Relaxed structures from a DFT study of rutile TiO2; (101) film clamped to the lattice of RhO2

They can include metastable forms, forms that only their symmetry keeps from distorting, and reference structures, such as a clean host or a free molecule. Many lattices were held, and may come from another functional. Learned potentials proposed many of the starting structures, and made any amorphous part.

A crystal, started in the rutile structure (TiO2), relaxed in PBEsol while clamped as a (101) film:
{"group": "P2_1/c", "cell": {"a": 2.951, "b": 4.467, "c": 5.426, "beta": 121.85}, "sites": [["O", "4e", 0.3152, 0.2049, 0.8125], ["Ti", "2a", 0, 0, 0]]}

A crystal, started in the rutile structure (TiO2), relaxed in r2SCAN+rVV10 while clamped as a (101) film:
{"group": "P2_1/c", "cell": {"a": 2.961, "b": 4.472, "c": 5.433, "beta": 122.09}, "sites": [["O", "4e", 0.3143, 0.2045, 0.8121], ["Ti", "2a", 0, 0, 0]]}

A crystal, started in the rutile structure (TiO2), relaxed in LDA while clamped as a (101) film:
{"group": "P2_1/c", "cell": {"a": 2.93, "b": 4.428, "c": 5.383, "beta": 121.85}, "sites": [["O", "4e", 0.3164, 0.2067, 0.8135], ["Ti", "2a", 0, 0, 0]]}
